Relaxed surfaces of TiZr3N8Zn4 (P3m1)

Miller indices refer to the conventional cell with roughly a = 6.5 Å, c = 5.3 Å. A slab's termination, or an adsorbate's site, needn't be the most stable one. Unless it was free, the lattice is the bulk crystal's, which may come from another functional.

A (02-21) slab (40 N, 5 Ti, 20 Zn and 15 Zr atoms), relaxed in r2SCAN with the first 20 atoms held:
80
Lattice="6.4638 0 0 -3.2319 11.9165 0 0 0 25.9048" pbc="T T F"
Zn 1.567 2.924 10.992
Zn 4.896 2.924 10.992
Zn 0 8.885 10.962
N 3.232 11.865 12.442
N 0 11.841 12.535
N -1.535 5.841 12.565
N 1.535 5.841 12.565
Zr 3.232 4.547 12.891
Zr -1.608 10.511 12.879
Zr 1.608 10.511 12.879
Ti 0 4.68 12.952
N 1.608 2.952 13.084
N 4.856 2.952 13.084
N 0 8.904 13.096
N 3.232 8.897 13.082
Zn 0 1.649 13.389
Zn 3.232 1.612 13.433
Zn -1.567 7.568 13.463
Zn 1.567 7.568 13.463
N 0 4.592 14.913
N 0 2.48 7.467
N 3.232 2.538 7.637
N -1.72 8.428 7.692
N 1.72 8.428 7.692
Zn 0 4.333 7.799
Zn 3.232 4.409 7.897
Zr 1.619 1.357 7.98
Zr 4.844 1.357 7.98
Zr 0 7.301 7.982
Ti 3.232 7.38 8.077
Zn -1.633 10.273 8.094
Zn 1.633 10.273 8.094
N 1.587 5.579 8.157
N 4.877 5.579 8.157
N 0 11.541 8.165
N 3.232 11.521 8.357
N 3.232 7.159 10.044
N 1.544 1.201 10.103
N 4.92 1.201 10.103
N 0 7.17 10.074
Ti 0 0.004 10.3
Zr 1.61 5.76 10.285
Zr 4.854 5.76 10.285
Zr 0 11.722 10.321
Zn 3.232 8.962 10.704
N 3.232 4.222 10.793
N -1.59 10.181 10.767
N 1.59 10.181 10.767
N 0 4.222 10.903
N 3.232 4.513 15.133
Ti 0 9.214 15.169
N -1.503 10.391 15.151
N 1.503 10.391 15.151
Zr 1.596 3.26 15.255
Zr 4.867 3.26 15.255
Zr 3.232 9.17 15.313
N 0 1.585 15.629
N -1.589 7.576 15.637
N 1.589 7.576 15.637
N 3.232 1.581 15.654
Zn 0 6.244 15.837
Zn 1.636 0.235 15.875
Zn 4.827 0.235 15.875
Zn 3.232 6.242 15.879
Ti 3.232 1.845 17.569
N 1.704 3.089 17.61
N 4.759 3.089 17.61
N 3.232 9.107 17.621
Zr 0 1.766 17.721
Zr -1.59 7.772 17.738
Zr 1.59 7.772 17.738
N 0 9.085 17.91
N 1.63 0.273 17.992
N 4.833 0.273 17.992
N 0 6.139 17.976
N 3.232 6.197 18.04
Zn 1.644 4.944 18.065
Zn 4.82 4.944 18.065
Zn 3.232 10.94 18.087
Zn 0 10.974 18.12

A (11-20) slab (32 N, 4 Ti, 16 Zn and 12 Zr atoms), relaxed in r2SCAN:
64
Lattice="5.2599 0 0 0 11.1956 0 0 0 27.9444" pbc="T T F"
N 0.726 6.482 7.53
N 3.838 10.082 7.625
Zr 4.999 8.381 7.652
Zn 2.416 6.764 8.065
N 3.834 7.383 9.099
N 0.822 9.337 9.053
Zn 2.7 9.406 9.121
Zr 4.771 11.183 9.074
N 1.038 3.979 9.157
Ti 0.152 5.619 9.193
N 3.836 1.841 9.32
Zn 2.798 3.421 9.26
Zr 0.026 2.844 10.533
N 3.953 4.688 10.624
N 0.981 6.558 10.668
N 0.899 0.866 10.763
Zn 2.914 6.446 10.817
Zr 5.219 8.47 10.837
N 3.823 10.26 10.752
Zn 2.822 0.937 10.894
Ti 0.096 0.126 12.295
N 1.003 3.743 12.337
Zn 2.919 3.685 12.292
N 3.893 7.486 12.331
N 3.926 1.781 12.417
Zr 0.014 5.572 12.377
N 0.932 9.433 12.359
Zn 2.873 9.395 12.438
N 0.967 0.9 13.88
Zr 5.234 2.815 13.896
N 3.885 4.642 13.876
Zn 2.908 0.887 13.983
Zn 2.908 6.485 13.961
Zr 5.234 8.413 14.048
N 0.967 6.498 14.064
N 3.885 10.24 14.068
Zn 2.873 3.797 15.507
N 3.926 7.379 15.527
N 3.893 1.888 15.613
N 0.932 3.835 15.585
Ti 0.096 5.724 15.65
N 1.003 9.34 15.607
Zr 0.014 11.17 15.568
Zn 2.919 9.283 15.652
Zn 2.914 0.848 17.127
Zr 5.219 2.872 17.107
Zn 2.822 6.534 17.05
N 3.823 4.662 17.192
N 0.899 6.463 17.181
N 0.981 0.96 17.276
N 3.953 10.286 17.32
Zr 0.026 8.442 17.411
N 3.836 7.439 18.624
Zn 2.798 9.019 18.684
Ti 0.152 0.021 18.752
N 3.834 1.786 18.845
Zn 2.7 3.808 18.823
N 1.038 9.577 18.788
N 0.822 3.739 18.892
Zr 4.771 5.586 18.87
Zn 2.416 1.166 19.879
Zr 4.999 2.784 20.292
N 3.838 4.484 20.319
N 0.726 0.884 20.414

A (02-21) slab (40 N, 5 Ti, 20 Zn and 15 Zr atoms), relaxed in r2SCAN with the first 32 atoms held:
80
Lattice="6.4638 0 0 -3.2319 11.9165 0 0 0 27.3543" pbc="T T F"
N 0 4.592 11.42
N 3.232 4.568 11.513
N -1.535 10.484 11.544
N 1.535 10.484 11.544
Zr 1.624 3.238 11.858
Zr 4.84 3.238 11.858
Zr 3.232 9.19 11.869
Ti 0 9.324 11.93
N 0 1.624 12.06
N 3.232 1.631 12.075
N -1.608 7.596 12.062
N 1.608 7.596 12.062
Zn 1.665 0.294 12.442
Zn 4.799 0.294 12.442
Zn 0 6.292 12.367
Zn 3.232 6.256 12.411
N 0 9.235 13.891
N 1.697 3.211 14.015
N 4.767 3.211 14.015
N 3.232 9.211 13.984
Zr 0 1.917 14.34
Zr -1.624 7.881 14.328
Zr 1.624 7.881 14.328
Ti 3.232 2.051 14.401
N 1.624 0.323 14.533
N 4.839 0.323 14.533
N 0 6.267 14.531
N 3.232 6.274 14.546
Zn 0 10.936 14.838
Zn 1.665 4.938 14.913
Zn 4.799 4.938 14.913
Zn 3.232 10.899 14.882
Zn 4.839 1.075 8.456
N 0.043 11.815 8.929
N 3.164 11.831 8.992
N -1.496 5.746 9.133
N 1.563 5.783 9.12
Zr 3.258 4.625 9.4
Zr -1.626 10.582 9.441
Ti 0.071 4.72 9.49
Zr 1.582 10.378 9.461
N 4.791 2.8 9.561
N 1.595 3.02 9.673
N -0.016 8.944 9.739
N 3.251 8.968 9.653
Zn 1.561 7.548 9.828
Zn -1.564 7.565 9.772
Zn 2.967 1.6 9.898
Zn 0.196 1.652 9.921
N 3.225 1.951 16.402
N 0.024 1.921 16.472
N -1.695 7.836 16.518
N 1.683 7.838 16.534
Zr 1.633 0.64 16.785
Zr 4.85 0.685 16.834
Zr -0.029 6.586 16.851
Ti 3.212 6.691 16.918
N 4.874 4.906 17.041
N 1.667 5.004 17.018
N 0.004 10.899 17.054
N 3.246 10.899 17.062
Zn 0.047 3.601 17.333
Zn 3.236 3.635 17.309
Zn -1.595 9.556 17.341
Zn 1.647 9.571 17.317
N 4.961 0.422 18.927
N 3.279 6.582 18.866
N 1.568 0.517 19.006
N -0.032 6.528 19.022
Ti 3.141 11.17 19.017
Zr 1.651 5.171 19.142
Zr 4.878 4.91 19.165
Zr -0.004 11.106 19.185
N 0.102 3.691 19.389
N 3.171 3.693 19.415
N 1.745 9.604 19.447
Zn 1.614 2.383 19.499
Zn 0.123 8.339 19.523
Zn 3.368 8.391 19.483
N -1.506 9.571 19.453

A (01-11) slab (24 N, 3 Ti, 12 Zn and 9 Zr atoms), relaxed in r2SCAN with the first 16 atoms held:
48
Lattice="6.4638 0 0 -3.2319 7.6813 0 0 0 25.0941" pbc="T T F"
Zn -1.567 6.2 11.333
Zn 1.567 6.2 11.333
N 0 7.583 11.416
N 3.232 7.581 11.4
Zr 1.624 1.493 11.727
Zr 4.84 1.493 11.727
N 0 2.916 11.748
N 3.232 2.863 11.829
Zn 0 4.221 13.192
Zn 3.232 4.172 13.222
N -1.608 5.554 13.323
N 1.608 5.554 13.323
Zr 3.232 7.125 13.653
N 1.697 0.774 13.761
N 4.767 0.774 13.761
Ti 0 7.232 13.754
Zn 1.601 2.777 7.634
Zn 4.863 2.777 7.634
N 0 3.905 7.638
N 3.232 3.928 7.588
Zr -1.604 5.647 7.936
Zr 1.604 5.647 7.936
N 0 6.9 7.921
N 3.232 6.865 8.014
Zn 0 0.612 9.281
Zn 3.232 0.571 9.261
N 1.616 1.944 9.495
N 4.848 1.944 9.495
Ti 0 3.636 9.904
Zr 3.232 3.573 9.859
N -1.524 4.88 9.916
N 1.524 4.88 9.916
Zn 1.617 2.136 15.118
Zn 4.846 2.136 15.118
N 0 3.504 15.268
N 3.232 3.505 15.267
N 0 6.552 15.618
Zr -1.611 5.169 15.655
Zr 1.611 5.169 15.655
N 3.232 6.5 15.697
Zn 0 0.302 16.882
Zn 3.232 0.361 16.855
N 1.621 1.474 17.123
N 4.842 1.474 17.123
Ti 3.232 3.141 17.219
Zr 0 3.032 17.374
N -1.709 4.262 17.519
N 1.709 4.262 17.519

A (21-30) slab (40 N, 5 Ti, 20 Zn and 15 Zr atoms), relaxed in r2SCAN with the first 30 atoms held:
80
Lattice="5.2599 0 0 0 17.1016 0 0 0 25.2354" pbc="T T F"
N 3.838 0.006 10.69
N 3.825 8.551 10.683
Zr 5.155 6.71 11.037
Zr 5.155 15.272 11.027
N 0.885 13.376 11.318
Zn 2.831 13.4 11.346
N 0.907 4.886 11.388
Zn 2.819 4.886 11.388
N 3.838 3.044 11.743
N 3.838 11.608 11.732
Ti 0.042 1.222 12.093
Zr 5.155 9.778 12.1
Zn 2.831 16.546 12.435
N 0.885 16.582 12.428
N 0.885 7.909 12.534
Zn 2.831 7.922 12.499
N 3.838 6.114 12.806
N 3.825 14.658 12.799
Zr 5.155 4.278 13.143
Zr 5.155 12.817 13.153
N 0.885 2.382 13.433
Zn 2.831 2.406 13.461
N 0.907 10.994 13.504
Zn 2.819 10.994 13.504
N 3.838 0.614 13.847
N 3.838 9.152 13.858
Ti 0.042 7.329 14.209
Zr 5.155 15.886 14.216
N 0.885 5.589 14.544
Zn 2.831 5.552 14.551
N 3.989 7.628 7.606
N 3.828 16.292 7.618
Zr 4.98 14.63 8.018
Zn 2.414 3.55 8.136
N 0.858 4.508 8.113
Ti 5.053 6.162 8.168
N 0.823 12.819 8.22
Zn 2.475 12.091 8.294
N 3.731 2.423 8.737
N 3.835 10.994 8.798
Zr 4.696 0.534 8.876
Zn 2.644 6.963 8.89
Zr 4.739 9.091 8.879
Zn 2.649 15.64 9.084
N 0.794 15.881 9.215
N 0.838 7.334 9.259
N 3.866 14.03 9.647
N 3.913 5.519 9.652
Zr 5.177 3.623 9.796
Ti 5.24 12.113 9.767
N 0.816 10.389 10.257
N 0.808 1.757 10.414
Zn 2.731 10.37 10.441
Zn 2.74 1.823 10.474
Zn 2.822 13.925 14.458
N 0.91 14.057 14.706
N 3.852 3.723 15.092
N 3.864 12.272 15.109
Zr 5.188 1.9 15.372
Zr 5.179 10.5 15.38
Zn 2.756 0.091 15.477
Zn 2.766 8.646 15.456
N 0.835 8.468 15.653
N 0.85 17.031 15.775
N 3.756 15.254 16.004
N 3.75 6.73 16.057
Ti 0.062 13.4 16.303
Zr 0.02 4.882 16.353
Zn 2.756 2.65 16.644
N 0.992 3.17 16.605
Zn 2.73 11.257 16.645
N 0.955 11.806 16.611
N 3.798 1.088 16.966
N 3.779 9.683 16.958
Zn 2.278 14.854 17.073
Zr 4.937 7.974 17.246
Zn 2.338 6.444 17.253
Zr 4.916 16.445 17.287
N 0.621 14.624 17.764
N 0.678 6.249 17.9
